Relaxed surfaces of Sc3CuO (Cmcm)

Miller indices refer to the conventional cell with roughly a = 3.3 Å, b = 11.3 Å, c = 8.7 Å. A slab's termination, or an adsorbate's site, needn't be the most stable one. Unless it was free, the lattice is the bulk crystal's, which may come from another functional.

A (130) slab (10 Cu, 10 O and 30 Sc atoms, net moment 3.3 μB), relaxed in r2SCAN:
50
Lattice="7.4894 0 0 0 8.6595 0 0 0 26.0019" pbc="T T F"
Cu 2.161 6.495 7.686
Sc 4.864 6.495 7.684
Sc 7.462 4.803 7.889
Sc 7.462 8.186 7.889
O 5.334 -0.001 8.063
O 5.334 4.331 8.063
Sc 3.146 0.497 8.387
Sc 5.755 2.165 8.413
Sc 3.146 3.833 8.387
Cu 0.937 2.165 8.675
Cu 7.478 6.495 9.879
Sc 2.707 6.495 10.13
Sc 5.342 4.842 10.266
Sc 5.342 8.147 10.266
O 3.173 0.022 10.535
O 3.173 4.308 10.535
Sc 0.998 0.505 10.816
Sc 0.998 3.825 10.816
Sc 3.677 2.165 10.973
Cu 6.391 2.165 11.021
Cu 5.295 6.495 12.384
Sc 0.49 6.495 12.562
Sc 3.161 4.866 12.75
Sc 3.161 8.123 12.75
O 0.984 0 13.001
O 0.984 4.33 13.001
Sc 6.298 0.536 13.252
Sc 6.298 3.793 13.252
Sc 1.479 2.165 13.44
Cu 4.163 2.165 13.618
Cu 3.067 6.495 14.981
Sc 5.781 6.495 15.029
Sc 0.971 4.835 15.186
Sc 0.971 8.154 15.186
O 6.285 4.351 15.467
O 6.285 8.638 15.467
Sc 4.116 0.513 15.736
Sc 4.116 3.817 15.736
Sc 6.751 2.165 15.872
Cu 1.98 2.165 16.123
Cu 1.032 6.495 17.327
Sc 6.313 4.827 17.615
Sc 3.703 6.495 17.589
Sc 6.313 8.163 17.615
O 4.125 0.001 17.939
O 4.125 4.329 17.939
Sc 1.996 0.473 18.113
Sc 1.996 3.856 18.113
Sc 4.594 2.165 18.318
Cu 7.297 2.165 18.316

A (010) slab (8 Cu, 8 O and 24 Sc atoms, net moment 4.1 μB), relaxed in r2SCAN with the first 16 atoms held:
40
Lattice="3.2903 0 0 0 17.319 0 0 0 26.1662" pbc="T T F"
Sc 0 4.849 12.285
Sc 0 8.14 12.285
Sc 0 13.509 12.285
Sc 0 16.8 12.285
Sc 1.645 2.165 13.083
Sc 1.645 10.824 13.083
O 1.645 0 13.735
O 1.645 4.33 13.735
O 1.645 8.659 13.735
O 1.645 12.989 13.735
Sc 1.645 6.495 14.387
Sc 1.645 15.154 14.387
Sc 0 0.519 15.184
Sc 0 3.81 15.184
Sc 0 9.179 15.184
Sc 0 12.47 15.184
Sc 0 10.824 7.6
O 0 8.791 8.328
O 0 12.857 8.328
O 0 4.714 8.466
O 0 16.934 8.466
Sc 0 6.678 8.858
Sc 0 14.971 8.858
Sc 1.645 0.395 9.363
Sc 1.645 3.935 9.363
Sc 1.645 9.248 9.602
Sc 1.645 12.401 9.602
Cu 0 2.165 10.936
Cu 1.645 6.542 10.89
Cu 1.645 15.107 10.89
Cu 0 10.824 11.059
Cu 1.645 2.165 16.495
Cu 0 6.649 16.604
Cu 1.645 10.824 16.609
Cu 0 15 16.604
Sc 1.645 4.942 17.828
Sc 1.645 8.318 17.767
Sc 1.645 13.331 17.767
Sc 1.645 16.706 17.828
Sc 0 2.165 18.498

A (110) slab (8 Cu, 8 O and 24 Sc atoms, net moment 1.5 μB), relaxed in r2SCAN:
40
Lattice="5.8684 0 0 0 8.6595 0 0 0 26.7209" pbc="T T F"
Sc 0.931 4.704 7.653
Sc 0.931 8.285 7.653
Cu 1.932 2.165 8.213
Sc 4.369 6.495 8.454
Sc 5.23 2.165 8.617
O 4.989 4.373 8.656
O 4.989 8.617 8.656
Cu 1.823 6.495 9.269
Sc 3.119 0.45 9.837
Sc 3.119 3.88 9.837
Sc 0.046 4.841 10.631
Sc 0.046 8.148 10.631
Cu 1.243 2.165 10.78
Sc 3.408 6.495 11.587
O 4.045 0.006 11.788
O 4.045 4.324 11.788
Sc 4.675 2.165 11.976
Cu 0.892 6.495 12.577
Sc 2.172 0.551 12.94
Sc 2.172 3.779 12.94
Sc 4.953 4.88 13.781
Sc 4.953 8.109 13.781
Cu 0.365 2.165 14.144
Sc 2.45 6.495 14.745
O 3.08 4.336 14.933
O 3.08 8.654 14.933
Sc 3.717 2.165 15.133
Cu 0.013 6.495 15.941
Sc 1.21 0.511 16.09
Sc 1.21 3.818 16.09
Sc 4.005 4.78 16.884
Sc 4.005 8.21 16.884
Cu 5.302 2.165 17.452
O 2.136 0.043 18.064
O 2.136 4.287 18.064
Sc 1.894 6.495 18.104
Sc 2.756 2.165 18.267
Cu 5.193 6.495 18.508
Sc 0.326 0.374 19.068
Sc 0.326 3.956 19.068

A (131) slab (10 Cu, 10 O and 30 Sc atoms, net moment 3.1 μB), relaxed in r2SCAN with the first 19 atoms held:
50
Lattice="7.4894 0 0 2.1683 9.0062 0 0 0 26.2038" pbc="T T F"
O 5.321 7.646 11.201
Sc 3.147 8.068 11.615
Sc 3.643 0.603 12.209
Sc 5.327 3.38 12.262
Cu 6.336 0.556 12.374
O 3.153 2.803 12.391
Cu 7.459 5.05 12.408
Sc 0.978 2.226 12.52
Sc 2.663 5.003 12.573
Sc 5.327 6.544 13.167
O 3.153 6.966 13.581
Sc 8.468 7.388 13.995
Sc 3.159 2.7 14.642
Sc 3.643 8.93 14.589
O 0.984 2.123 14.771
Cu 5.291 4.37 14.787
Cu 6.336 8.882 14.754
Sc 6.299 1.546 14.899
Sc 7.984 4.322 14.952
Sc 0.629 2.156 7.623
O 7.544 4.239 7.608
Sc 2.184 4.804 7.584
Cu 3.295 2.152 7.676
Sc 5.391 3.742 7.867
Cu 4.349 6.418 7.865
Sc 7.042 6.384 7.859
Sc 2.102 7.913 8.506
O 7.468 8.241 8.9
Sc 5.292 8.747 9.198
Sc 5.768 1.3 9.664
Sc 7.495 4.075 9.939
Cu 0.949 1.198 10.007
O 5.305 3.495 10.025
Cu 2.158 5.764 10.001
Sc 3.109 2.914 10.132
Sc 4.854 5.684 10.232
Sc 7.488 7.236 10.829
Sc 3.157 5.876 15.574
O 8.451 6.284 16.021
Sc 6.312 6.701 16.294
Sc 1.012 2.002 16.979
Cu 4.178 8.246 17.043
Sc 9.003 8.292 16.981
O 6.305 1.424 17.136
Sc 4.131 0.858 17.2
Cu 3.133 3.73 17.201
Sc 5.802 3.57 17.275
Sc 8.414 5.196 17.893
O 6.268 5.426 18.112
Sc 4.385 6.12 18.514
